Relaxed structures from a DFT study of these cases:
- (2,4-dimethylpentadienyl)(ethylcyclopentadienyl)ruthenium adsorbed on a full inhibitor layer of acetylacetone (enol) (bound by Hacac → C5H7O2* + ½ H2; 3.4 per nm²) on bare TiN(100)
- the reaction Ru(EtCp)(dmpd) → Ru(dmpd)* + EtCp* (Ru(EtCp)(dmpd) = (2,4-dimethylpentadienyl)(ethylcyclopentadienyl)ruthenium) at a full inhibitor layer of acetylacetone (enol) (bound by Hacac → C5H7O2* + ½ H2; 3.4 per nm²) on bare TiN(100)
- the reaction [C5H7O2]* + Ru(EtCp)(dmpd) → dmpd* + [C5H7O2]Ru(EtCp)* (Ru(EtCp)(dmpd) = (2,4-dimethylpentadienyl)(ethylcyclopentadienyl)ruthenium) at a full inhibitor layer of acetylacetone (enol) (bound by Hacac → C5H7O2* + ½ H2; 3.4 per nm²) on bare TiN(100)
- the reaction Ru(EtCp)(dmpd) → Ru(EtCp)* + dmpd* (Ru(EtCp)(dmpd) = (2,4-dimethylpentadienyl)(ethylcyclopentadienyl)ruthenium) at a full inhibitor layer of acetylacetone (enol) (bound by Hacac → C5H7O2* + ½ H2; 3.4 per nm²) on bare TiN(100)
- (2,4-dimethylpentadienyl)(ethylcyclopentadienyl)ruthenium adsorbed on a full inhibitor layer of acetylacetone (enol) (bound by Hacac → C5H7O2* + ½ H2; 3.4 per nm²), less one molecule per cell, on bare TiN(100)
- the reaction Ru(EtCp)(dmpd) → Ru(EtCp)* + dmpd* (Ru(EtCp)(dmpd) = (2,4-dimethylpentadienyl)(ethylcyclopentadienyl)ruthenium) at a full inhibitor layer of acetylacetone (enol) (bound by Hacac → C5H7O2* + ½ H2; 3.4 per nm²), less one molecule per cell, on bare TiN(100)
- the reaction [C5H7O2]* + Ru(EtCp)(dmpd) → dmpd* + [C5H7O2]Ru(EtCp)* (Ru(EtCp)(dmpd) = (2,4-dimethylpentadienyl)(ethylcyclopentadienyl)ruthenium) at a full inhibitor layer of acetylacetone (enol) (bound by Hacac → C5H7O2* + ½ H2; 3.4 per nm²), less one molecule per cell, on bare TiN(100)

They can include metastable forms and reference structures, such as a clean host or a free molecule. Learned potentials proposed many of the starting structures, and made any amorphous part.

A slab (C44H62N80O12RuTi80), relaxed in r2SCAN+rVV10 with the first 80 atoms held:
279
Lattice="13.3585 0 0 0 13.3585 0 0 0 30" pbc="T T F"
N 0 0 6
N 6.679 0 6
Ti 4.676 0.668 6
Ti 11.355 0.668 6
N 2.672 1.336 6
N 9.351 1.336 6
Ti 0.668 2.004 6
Ti 7.347 2.004 6
N 5.343 2.672 6
N 12.023 2.672 6
Ti 3.34 3.34 6
Ti 10.019 3.34 6
N 1.336 4.008 6
N 8.015 4.008 6
Ti 6.011 4.676 6
Ti 12.691 4.676 6
N 4.008 5.343 6
N 10.687 5.343 6
Ti 2.004 6.011 6
Ti 8.683 6.011 6
N 0 6.679 6
N 6.679 6.679 6
Ti 4.676 7.347 6
Ti 11.355 7.347 6
N 2.672 8.015 6
N 9.351 8.015 6
Ti 0.668 8.683 6
Ti 7.347 8.683 6
N 5.343 9.351 6
N 12.023 9.351 6
Ti 3.34 10.019 6
Ti 10.019 10.019 6
N 1.336 10.687 6
N 8.015 10.687 6
Ti 6.011 11.355 6
Ti 12.691 11.355 6
N 4.008 12.023 6
N 10.687 12.023 6
Ti 2.004 12.691 6
Ti 8.683 12.691 6
Ti 0 0 8.112
Ti 6.679 0 8.112
N 4.676 0.668 8.112
N 11.355 0.668 8.112
Ti 2.672 1.336 8.112
Ti 9.351 1.336 8.112
N 0.668 2.004 8.112
N 7.347 2.004 8.112
Ti 5.343 2.672 8.112
Ti 12.023 2.672 8.112
N 3.34 3.34 8.112
N 10.019 3.34 8.112
Ti 1.336 4.008 8.112
Ti 8.015 4.008 8.112
N 6.011 4.676 8.112
N 12.691 4.676 8.112
Ti 4.008 5.343 8.112
Ti 10.687 5.343 8.112
N 2.004 6.011 8.112
N 8.683 6.011 8.112
Ti 0 6.679 8.112
Ti 6.679 6.679 8.112
N 4.676 7.347 8.112
N 11.355 7.347 8.112
Ti 2.672 8.015 8.112
Ti 9.351 8.015 8.112
N 0.668 8.683 8.112
N 7.347 8.683 8.112
Ti 5.343 9.351 8.112
Ti 12.023 9.351 8.112
N 3.34 10.019 8.112
N 10.019 10.019 8.112
Ti 1.336 10.687 8.112
Ti 8.015 10.687 8.112
N 6.011 11.355 8.112
N 12.691 11.355 8.112
Ti 4.008 12.023 8.112
Ti 10.687 12.023 8.112
N 2.004 12.691 8.112
N 8.683 12.691 8.112
N -0.001 0.002 10.242
N 6.678 0.002 10.241
Ti 4.639 0.658 10.222
Ti 11.319 0.658 10.221
Ti 0.701 2.004 10.23
Ti 7.379 2.005 10.229
N 5.343 2.671 10.237
N 12.022 2.671 10.236
Ti 3.309 3.336 10.231
Ti 9.988 3.335 10.23
Ti 6.044 4.686 10.215
Ti 12.724 4.686 10.216
N 4.008 5.341 10.24
N 10.688 5.34 10.239
Ti 1.982 6.022 10.226
Ti 8.661 6.021 10.224
Ti 4.67 7.353 10.231
Ti 11.351 7.352 10.231
Ti 0.696 8.668 10.224
Ti 7.375 8.669 10.222
N 5.344 9.351 10.241
N 12.023 9.351 10.241
Ti 3.314 10.037 10.226
Ti 9.993 10.036 10.224
Ti 6.016 11.349 10.232
Ti 12.696 11.349 10.233
Ti 2.027 12.682 10.229
Ti 8.705 12.681 10.228
N 2.672 1.333 10.268
N 9.351 1.333 10.267
N 1.335 4.011 10.26
N 8.014 4.011 10.26
N 6.671 6.686 10.255
N 13.351 6.686 10.258
N 2.678 8.016 10.262
N 9.358 8.015 10.261
N 1.331 10.687 10.263
N 8.01 10.687 10.262
N 4.015 12.017 10.262
N 10.694 12.017 10.26
Ti 5.338 2.673 12.208
Ti 12.017 2.672 12.206
Ti 4.006 5.351 12.22
Ti 10.684 5.351 12.217
Ti 5.344 9.349 12.221
Ti 12.023 9.35 12.221
Ti 0 13.35 12.218
Ti 6.679 13.349 12.217
N 4.7 0.674 12.325
N 11.379 0.674 12.326
N 0.652 1.998 12.343
N 7.331 1.998 12.342
N 5.985 4.673 12.304
N 12.663 4.671 12.306
N 2.017 6.008 12.304
N 8.697 6.008 12.302
N 4.671 7.345 12.326
N 11.351 7.345 12.326
N 0.655 8.686 12.295
N 7.336 8.686 12.289
N 3.354 10.011 12.301
N 10.033 10.01 12.298
N 6.015 11.353 12.325
N 12.694 11.354 12.326
N 1.991 12.695 12.309
N 8.668 12.693 12.305
Ti 2.674 1.332 12.427
Ti 9.349 1.331 12.423
N 3.356 3.353 12.36
N 10.034 3.352 12.362
Ti 1.342 4.004 12.39
Ti 8.021 4.005 12.39
Ti 0.006 6.673 12.397
Ti 6.687 6.674 12.388
Ti 2.678 8.019 12.425
Ti 9.359 8.016 12.423
Ti 1.337 10.682 12.428
Ti 8.017 10.678 12.427
Ti 4.007 12.026 12.414
Ti 10.683 12.026 12.409
O 9.478 1.228 14.406
O 2.81 1.257 14.415
O 1.073 4.18 14.375
O 7.743 4.188 14.376
O 6.583 6.8 14.386
O 13.257 6.765 14.394
O 2.609 8.04 14.377
O 9.294 8.022 14.374
O 8.025 10.626 14.372
O 1.338 10.651 14.379
O 4.056 12 14.378
O 10.723 11.99 14.376
H 5.566 2.19 14.91
H 12.329 2.169 14.878
H 0.664 1.865 15.241
H 7.277 1.873 15.206
C 0.132 3.942 15.196
C 6.763 3.955 15.154
C 6.054 6.331 15.439
C 10.043 1.271 15.545
C 6.446 2.523 15.477
C 13.177 2.502 15.493
C 12.763 6.312 15.471
C 3.327 1.266 15.577
H 10.172 3.398 15.626
C 2.263 8.088 15.598
C 8.944 8.065 15.594
C 8.096 10.435 15.625
C 1.403 10.455 15.631
C 4.236 12.278 15.6
C 10.929 12.281 15.59
H 3.236 3.394 15.712
C 5.986 4.961 15.744
C 12.743 4.951 15.821
H 3.172 6.18 15.932
H 9.872 6.169 15.949
H 4.821 8.005 15.918
H 11.5 7.976 15.902
H 5.433 10.545 15.969
H 12.117 10.546 15.979
H 0.352 12.277 16.037
H 7.044 12.253 16.024
C 10.72 0.2 16.142
C 3.987 0.18 16.169
C 1.76 9.237 16.228
C 8.448 9.217 16.226
C 9.91 2.57 16.291
C 3.17 2.532 16.378
H 8.174 6.222 16.364
H 1.496 6.268 16.43
C 2.433 6.828 16.403
C 9.101 6.799 16.392
C 5.54 7.347 16.413
C 12.226 7.342 16.418
H 6.185 2.413 16.531
H 12.864 2.353 16.527
C 4.676 11.143 16.48
C 11.351 11.145 16.475
C 1.104 11.641 16.507
C 7.803 11.625 16.494
H 8.867 2.727 16.577
H 5.343 4.666 16.564
H 3.819 10.484 16.649
H 10.49 10.486 16.623
H 2.007 12.248 16.614
H 8.703 12.239 16.587
H 12.135 4.667 16.672
H 6.382 7.978 16.709
H 13.054 7.995 16.706
H 2.178 2.564 16.838
H 4.26 0.302 17.21
H 11.056 0.344 17.162
H 3.914 2.602 17.17
H 10.528 2.603 17.189
H 5.093 6.897 17.296
H 11.777 6.907 17.308
H 1.658 9.185 17.306
H 8.345 9.167 17.304
H 2.721 7.042 17.433
H 9.332 7.002 17.439
H 5.055 11.484 17.443
H 11.709 11.481 17.447
H 0.774 11.343 17.501
H 7.485 11.342 17.497
H 6.358 0.595 17.72
H 8.928 1.065 18.347
H 8.609 4.095 18.324
H 6.938 4.774 18.395
C 6.766 0.653 18.716
H 5.202 4.388 18.831
C 7.699 4.206 18.909
C 8.135 0.871 19.053
H 4.136 3.065 19.455
C 5.075 3.604 19.566
C 6.061 0.441 19.949
Ru 6.874 2.465 19.925
H 5.004 0.236 20.047
H 10.006 3.919 20.214
C 7.904 4.323 20.315
C 8.274 0.783 20.464
C 5.495 3.784 20.922
C 9.297 4.419 20.876
H 9.605 5.467 20.949
C 6.991 0.514 21.032
H 9.194 0.917 21.014
C 6.818 4.214 21.234
H 3.951 2.556 21.762
H 9.374 3.972 21.87
C 4.595 3.384 22.06
H 3.943 4.219 22.336
H 7.08 4.227 22.289
C 6.673 0.267 22.473
H 5.633 0.553 22.655
H 6.723 12.545 22.658
H 5.159 3.087 22.947
H 8.626 0.653 23.343
H 7.571 2.064 23.274
C 7.592 0.987 23.45
H 7.291 0.798 24.481

A slab (C44H62N80O12RuTi80), relaxed in r2SCAN+rVV10 with the first 80 atoms held:
279
Lattice="13.3585 0 0 0 13.3585 0 0 0 30" pbc="T T F"
N 0 0 6
N 6.679 0 6
Ti 4.676 0.668 6
Ti 11.355 0.668 6
N 2.672 1.336 6
N 9.351 1.336 6
Ti 0.668 2.004 6
Ti 7.347 2.004 6
N 5.343 2.672 6
N 12.023 2.672 6
Ti 3.34 3.34 6
Ti 10.019 3.34 6
N 1.336 4.008 6
N 8.015 4.008 6
Ti 6.011 4.676 6
Ti 12.691 4.676 6
N 4.008 5.343 6
N 10.687 5.343 6
Ti 2.004 6.011 6
Ti 8.683 6.011 6
N 0 6.679 6
N 6.679 6.679 6
Ti 4.676 7.347 6
Ti 11.355 7.347 6
N 2.672 8.015 6
N 9.351 8.015 6
Ti 0.668 8.683 6
Ti 7.347 8.683 6
N 5.343 9.351 6
N 12.023 9.351 6
Ti 3.34 10.019 6
Ti 10.019 10.019 6
N 1.336 10.687 6
N 8.015 10.687 6
Ti 6.011 11.355 6
Ti 12.691 11.355 6
N 4.008 12.023 6
N 10.687 12.023 6
Ti 2.004 12.691 6
Ti 8.683 12.691 6
Ti 0 0 8.112
Ti 6.679 0 8.112
N 4.676 0.668 8.112
N 11.355 0.668 8.112
Ti 2.672 1.336 8.112
Ti 9.351 1.336 8.112
N 0.668 2.004 8.112
N 7.347 2.004 8.112
Ti 5.343 2.672 8.112
Ti 12.023 2.672 8.112
N 3.34 3.34 8.112
N 10.019 3.34 8.112
Ti 1.336 4.008 8.112
Ti 8.015 4.008 8.112
N 6.011 4.676 8.112
N 12.691 4.676 8.112
Ti 4.008 5.343 8.112
Ti 10.687 5.343 8.112
N 2.004 6.011 8.112
N 8.683 6.011 8.112
Ti 0 6.679 8.112
Ti 6.679 6.679 8.112
N 4.676 7.347 8.112
N 11.355 7.347 8.112
Ti 2.672 8.015 8.112
Ti 9.351 8.015 8.112
N 0.668 8.683 8.112
N 7.347 8.683 8.112
Ti 5.343 9.351 8.112
Ti 12.023 9.351 8.112
N 3.34 10.019 8.112
N 10.019 10.019 8.112
Ti 1.336 10.687 8.112
Ti 8.015 10.687 8.112
N 6.011 11.355 8.112
N 12.691 11.355 8.112
Ti 4.008 12.023 8.112
Ti 10.687 12.023 8.112
N 2.004 12.691 8.112
N 8.683 12.691 8.112
N -0.001 0.002 10.241
N 6.678 0.003 10.24
Ti 4.639 0.66 10.22
Ti 11.32 0.659 10.221
Ti 0.701 2.005 10.231
Ti 7.38 2.006 10.229
N 5.343 2.672 10.236
N 12.022 2.672 10.237
Ti 3.309 3.336 10.234
Ti 9.989 3.336 10.233
Ti 6.045 4.686 10.215
Ti 12.724 4.686 10.217
N 4.008 5.341 10.243
N 10.688 5.341 10.243
Ti 1.982 6.021 10.227
Ti 8.662 6.022 10.226
Ti 4.67 7.351 10.232
Ti 11.35 7.352 10.232
Ti 0.696 8.668 10.223
Ti 7.375 8.67 10.221
N 5.343 9.351 10.241
N 12.023 9.351 10.241
Ti 3.312 10.035 10.224
Ti 9.993 10.036 10.222
Ti 6.016 11.35 10.23
Ti 12.697 11.349 10.232
Ti 2.026 12.684 10.228
Ti 8.706 12.684 10.226
N 2.672 1.333 10.27
N 9.352 1.334 10.268
N 1.336 4.01 10.261
N 8.015 4.012 10.261
N 6.672 6.686 10.255
N 13.351 6.685 10.258
N 2.678 8.015 10.262
N 9.358 8.016 10.261
N 1.33 10.687 10.263
N 8.009 10.688 10.26
N 4.014 12.018 10.258
N 10.695 12.018 10.259
Ti 5.338 2.673 12.207
Ti 12.016 2.673 12.209
Ti 4.007 5.351 12.224
Ti 10.684 5.353 12.223
Ti 5.344 9.349 12.22
Ti 12.024 9.349 12.221
Ti 0 13.35 12.217
Ti 6.679 13.351 12.214
N 4.701 0.674 12.324
N 11.38 0.673 12.326
N 0.653 1.997 12.343
N 7.333 1.998 12.341
N 5.987 4.674 12.302
N 12.664 4.672 12.306
N 2.018 6.007 12.307
N 8.698 6.01 12.308
N 4.671 7.345 12.326
N 11.35 7.346 12.329
N 0.655 8.686 12.294
N 7.335 8.69 12.29
N 3.353 10.009 12.297
N 10.032 10.011 12.293
N 6.014 11.354 12.321
N 12.694 11.354 12.324
N 1.99 12.695 12.307
N 8.669 12.695 12.301
Ti 2.677 1.329 12.433
Ti 9.352 1.328 12.426
N 3.357 3.351 12.366
N 10.034 3.351 12.366
Ti 1.344 4.001 12.392
Ti 8.022 4.002 12.391
Ti 0.007 6.672 12.397
Ti 6.689 6.675 12.388
Ti 2.677 8.018 12.426
Ti 9.357 8.025 12.425
Ti 1.336 10.681 12.427
Ti 8.014 10.685 12.423
Ti 4.005 12.024 12.402
Ti 10.684 12.023 12.403
O 2.818 1.239 14.429
O 9.478 1.211 14.412
O 1.067 4.169 14.378
O 7.733 4.186 14.38
O 6.575 6.803 14.387
O 13.249 6.771 14.396
O 2.607 8.037 14.377
O 9.283 8.075 14.372
O 1.339 10.647 14.378
O 8.009 10.679 14.371
O 4.046 11.997 14.359
O 10.728 11.966 14.366
H 5.563 2.173 14.833
H 12.262 2.168 14.858
C 6.739 3.949 15.139
H 0.607 1.844 15.182
H 7.266 1.871 15.187
C 0.095 3.928 15.163
C 6.42 2.509 15.435
C 6.039 6.326 15.433
C 13.13 2.488 15.451
C 12.734 6.3 15.456
C 3.341 1.235 15.59
C 10.023 1.23 15.562
C 2.246 8.077 15.594
C 8.92 8.12 15.589
C 1.398 10.448 15.63
C 8.073 10.489 15.624
C 10.937 12.248 15.581
C 4.254 12.255 15.58
H 9.94 3.357 15.712
C 5.954 4.953 15.722
H 3.288 3.363 15.772
C 12.687 4.93 15.772
H 9.834 6.219 15.947
H 4.811 8.001 15.941
H 11.504 7.98 15.927
H 5.464 10.524 15.904
H 12.125 10.509 15.949
H 3.189 6.191 15.951
H 0.354 12.272 16.045
H 7.025 12.314 16.033
C 10.715 0.158 16.142
C 4.023 0.153 16.165
C 1.742 9.225 16.226
C 8.419 9.268 16.222
H 8.133 6.289 16.348
C 3.149 2.486 16.408
C 9.843 2.486 16.365
H 1.489 6.225 16.36
C 2.41 6.812 16.392
C 9.066 6.856 16.386
C 5.531 7.333 16.42
C 12.204 7.309 16.429
C 4.691 11.094 16.424
H 12.836 2.337 16.491
H 6.113 2.366 16.473
H 5.308 4.661 16.542
C 11.366 11.108 16.457
C 1.111 11.636 16.506
C 7.782 11.68 16.497
H 12.054 4.637 16.601
H 3.838 10.42 16.55
H 10.504 10.453 16.614
H 2.016 12.242 16.6
H 8.687 12.286 16.596
H 6.377 7.958 16.719
H 2.122 2.531 16.781
H 8.834 2.517 16.787
H 13.045 7.929 16.754
H 4.328 0.269 17.199
H 11.041 0.295 17.167
H 10.54 2.549 17.198
H 3.825 2.525 17.263
H 11.733 6.85 17.296
H 5.088 6.871 17.299
H 1.631 9.17 17.303
H 8.311 9.212 17.299
H 2.639 7.018 17.438
H 9.29 7.053 17.436
H 5.049 11.396 17.406
H 11.737 11.44 17.425
H 0.794 11.341 17.506
H 7.459 11.384 17.495
H 8.219 4.598 17.773
H 10.016 4.791 18.054
H 7.338 0.89 18.409
H 6.752 3.744 18.384
C 7.649 4.304 18.642
H 11.386 4.18 19.07
C 10.368 4.566 19.051
H 5.736 12.511 19.245
H 9.898 0.988 19.253
C 6.956 0.943 19.433
H 6.092 1.616 19.414
C 7.511 5.151 19.782
H 7.352 12.218 19.903
C 6.511 12.914 19.9
H 5.67 6.226 19.998
C 9.422 1.436 20.113
Ru 8.881 3.546 20.237
H 5.522 4.489 20.237
C 10.016 5.38 20.17
C 8.012 1.504 20.329
C 6.166 5.349 20.427
C 8.652 5.711 20.434
H 11.505 6.743 20.89
H 6.11 12.957 20.914
C 10.075 2.029 21.247
H 11.854 5.051 21.223
C 11.052 5.79 21.181
H 11.142 2.112 21.392
H 8.459 6.25 21.358
H 6.241 5.497 21.506
C 7.798 2.13 21.594
H 6.832 2.331 22.035
C 9.065 2.452 22.162
H 10.63 5.904 22.181
H 9.231 2.922 23.12

A slab (C39H55N80O10RuTi80), relaxed in r2SCAN+rVV10 with the first 80 atoms held:
265
Lattice="13.3585 0 0 0 13.3585 0 0 0 30" pbc="T T F"
N 0 0 6
N 6.679 0 6
Ti 4.676 0.668 6
Ti 11.355 0.668 6
N 2.672 1.336 6
N 9.351 1.336 6
Ti 0.668 2.004 6
Ti 7.347 2.004 6
N 5.343 2.672 6
N 12.023 2.672 6
Ti 3.34 3.34 6
Ti 10.019 3.34 6
N 1.336 4.008 6
N 8.015 4.008 6
Ti 6.011 4.676 6
Ti 12.691 4.676 6
N 4.008 5.343 6
N 10.687 5.343 6
Ti 2.004 6.011 6
Ti 8.683 6.011 6
N 0 6.679 6
N 6.679 6.679 6
Ti 4.676 7.347 6
Ti 11.355 7.347 6
N 2.672 8.015 6
N 9.351 8.015 6
Ti 0.668 8.683 6
Ti 7.347 8.683 6
N 5.343 9.351 6
N 12.023 9.351 6
Ti 3.34 10.019 6
Ti 10.019 10.019 6
N 1.336 10.687 6
N 8.015 10.687 6
Ti 6.011 11.355 6
Ti 12.691 11.355 6
N 4.008 12.023 6
N 10.687 12.023 6
Ti 2.004 12.691 6
Ti 8.683 12.691 6
Ti 0 0 8.112
Ti 6.679 0 8.112
N 4.676 0.668 8.112
N 11.355 0.668 8.112
Ti 2.672 1.336 8.112
Ti 9.351 1.336 8.112
N 0.668 2.004 8.112
N 7.347 2.004 8.112
Ti 5.343 2.672 8.112
Ti 12.023 2.672 8.112
N 3.34 3.34 8.112
N 10.019 3.34 8.112
Ti 1.336 4.008 8.112
Ti 8.015 4.008 8.112
N 6.011 4.676 8.112
N 12.691 4.676 8.112
Ti 4.008 5.343 8.112
Ti 10.687 5.343 8.112
N 2.004 6.011 8.112
N 8.683 6.011 8.112
Ti 0 6.679 8.112
Ti 6.679 6.679 8.112
N 4.676 7.347 8.112
N 11.355 7.347 8.112
Ti 2.672 8.015 8.112
Ti 9.351 8.015 8.112
N 0.668 8.683 8.112
N 7.347 8.683 8.112
Ti 5.343 9.351 8.112
Ti 12.023 9.351 8.112
N 3.34 10.019 8.112
N 10.019 10.019 8.112
Ti 1.336 10.687 8.112
Ti 8.015 10.687 8.112
N 6.011 11.355 8.112
N 12.691 11.355 8.112
Ti 4.008 12.023 8.112
Ti 10.687 12.023 8.112
N 2.004 12.691 8.112
N 8.683 12.691 8.112
N 0.001 0.002 10.249
N 6.679 0.006 10.237
Ti 11.326 0.65 10.223
Ti 4.644 0.663 10.212
Ti 0.696 2.008 10.236
Ti 7.377 2.014 10.229
N 5.344 2.675 10.235
N 12.024 2.669 10.239
Ti 3.307 3.34 10.228
Ti 9.99 3.333 10.233
Ti 6.047 4.691 10.224
Ti 12.725 4.681 10.223
N 4.006 5.343 10.242
N 10.688 5.339 10.243
Ti 1.975 6.021 10.229
Ti 8.654 5.995 10.221
Ti 11.376 7.341 10.223
Ti 4.67 7.352 10.231
N 9.356 8.013 10.236
Ti 0.686 8.675 10.23
Ti 7.339 8.654 10.209
N 5.335 9.352 10.237
N 12.027 9.35 10.24
Ti 3.313 10.028 10.229
Ti 10.024 10.044 10.205
N 8.007 10.687 10.234
Ti 5.989 11.36 10.219
Ti 12.697 11.352 10.237
Ti 2.025 12.68 10.233
Ti 8.709 12.704 10.214
N 2.671 1.334 10.264
N 9.354 1.337 10.262
N 1.335 4.01 10.27
N 8.016 4.005 10.268
N 6.671 6.68 10.259
N 13.356 6.684 10.263
N 2.674 8.015 10.265
N 1.331 10.688 10.273
N 4.008 12.018 10.258
N 10.696 12.02 10.254
Ti 5.354 2.674 12.205
Ti 12.028 2.669 12.214
Ti 10.685 5.349 12.22
Ti 4.01 5.354 12.218
Ti 9.345 8.019 12.21
Ti 5.345 9.349 12.221
Ti 12.014 9.357 12.226
Ti 8.016 10.685 12.207
Ti -0.001 13.345 12.233
Ti 6.684 13.357 12.216
N 4.703 0.674 12.29
N 11.379 0.668 12.316
N 3.358 3.35 12.333
N 10.039 3.347 12.344
N 5.988 4.672 12.328
N 12.666 4.669 12.327
N 2.017 6.007 12.307
N 8.704 6.021 12.328
N 4.677 7.35 12.33
N 0.651 8.693 12.306
N 7.352 8.706 12.341
N 3.354 10.018 12.307
N 10.004 9.998 12.329
N 6.035 11.351 12.343
N 1.993 12.698 12.326
N 8.658 12.679 12.322
Ti 2.67 1.349 12.385
Ti 9.347 1.338 12.394
N 0.656 1.99 12.368
N 7.332 1.989 12.357
Ti 1.335 4.018 12.434
Ti 8.009 4.012 12.43
Ti 6.681 6.678 12.415
Ti 13.356 6.68 12.416
N 11.327 7.357 12.352
Ti 2.662 8.016 12.422
Ti 1.333 10.677 12.443
N 12.688 11.356 12.352
Ti 3.999 12.03 12.381
Ti 10.659 12.021 12.39
O 9.638 1.18 14.396
O 3.02 1.27 14.407
O 7.892 4.036 14.42
O 1.244 4.083 14.422
O 6.745 6.696 14.378
O 13.333 6.674 14.369
O 2.676 8.031 14.371
O 1.439 10.635 14.416
O 10.599 11.883 14.4
O 4.146 12.019 14.387
H 11.965 3.002 14.824
H 5.293 3.282 14.813
C 4.06 1.526 15.086
H 3.57 3.619 15.089
C 10.633 1.349 15.168
H 10.297 3.471 15.177
H 6.469 11.105 15.194
C 4.909 12.541 15.259
C 11.081 2.762 15.435
C 4.397 2.971 15.372
C 11.196 12.297 15.44
C 4.933 0.543 15.586
C 0.824 4.123 15.622
C 13.194 6.433 15.604
C 6.964 6.591 15.624
C 2.862 8.304 15.596
C 1.983 10.659 15.567
H 2.084 12.778 15.635
C 7.664 4.187 15.659
H 12.588 10.727 15.719
C 11.331 0.295 15.777
H 0.835 1.999 15.849
H 7.861 2.075 15.934
H 4.244 6.711 15.927
C 5.845 11.595 15.95
H 11.661 7.869 15.963
H 5.982 8.436 16.095
C 0.193 5.224 16.217
H 7.74 8.476 16.167
C 2.6 9.553 16.175
H 5.703 0.872 16.273
C 7.304 5.399 16.269
C 11.799 11.223 16.293
C 1.888 11.955 16.324
H 4.658 3.114 16.424
C 3.394 7.174 16.434
C 12.6 7.545 16.422
C 6.861 7.869 16.409
H 13.279 8.403 16.399
H 5.255 10.807 16.428
C 1.047 2.885 16.452
H 11.407 2.9 16.468
C 7.847 2.977 16.543
H 2.617 6.407 16.518
H 11.03 10.477 16.505
H 12.015 0.546 16.58
H 2.097 2.813 16.745
H 0.878 12.084 16.72
H 6.476 12.083 16.689
H 8.802 3.044 17.072
H 7.888 10.384 17.101
H 2.898 9.679 17.209
H 12.198 11.592 17.236
H 2.592 11.995 17.156
H 7.065 2.919 17.303
H 13.317 5.132 17.27
H 0.439 2.884 17.356
H 7.301 5.412 17.352
H 3.687 7.493 17.433
H 8.686 12.919 17.437
H 12.42 7.26 17.457
H 6.837 7.71 17.487
C 8.62 10.721 17.814
C 9.031 12.068 18.006
H 9.916 1.431 18.239
H 5.341 12.993 18.377
C 9.324 9.889 18.734
H 9.257 8.815 18.806
H 5.475 10.708 18.881
H 11.73 13.308 19.036
C 9.992 12.099 19.061
H 6.263 0.833 19.303
C 10.046 1.254 19.308
C 5.587 13.337 19.381
C 10.167 10.752 19.513
C 10.758 13.288 19.547
H 10.616 2.088 19.721
H 4.654 0.327 19.836
H 9.056 1.249 19.77
C 5.956 10.853 19.846
Ru 8.085 11.256 19.891
C 6.171 12.22 20.204
H 10.846 10.438 20.293
H 5.666 10.114 20.58
H 10.981 13.158 20.609
C 7.038 12.581 21.279
H 7.219 0.287 21.409
C 7.834 10.288 21.798
H 6.896 9.758 21.886
C 7.909 11.703 21.989
H 8.679 9.729 22.194
H 9.254 13.322 22.498
H 9.898 11.697 22.792
C 8.999 12.313 22.826
H 8.683 12.367 23.873
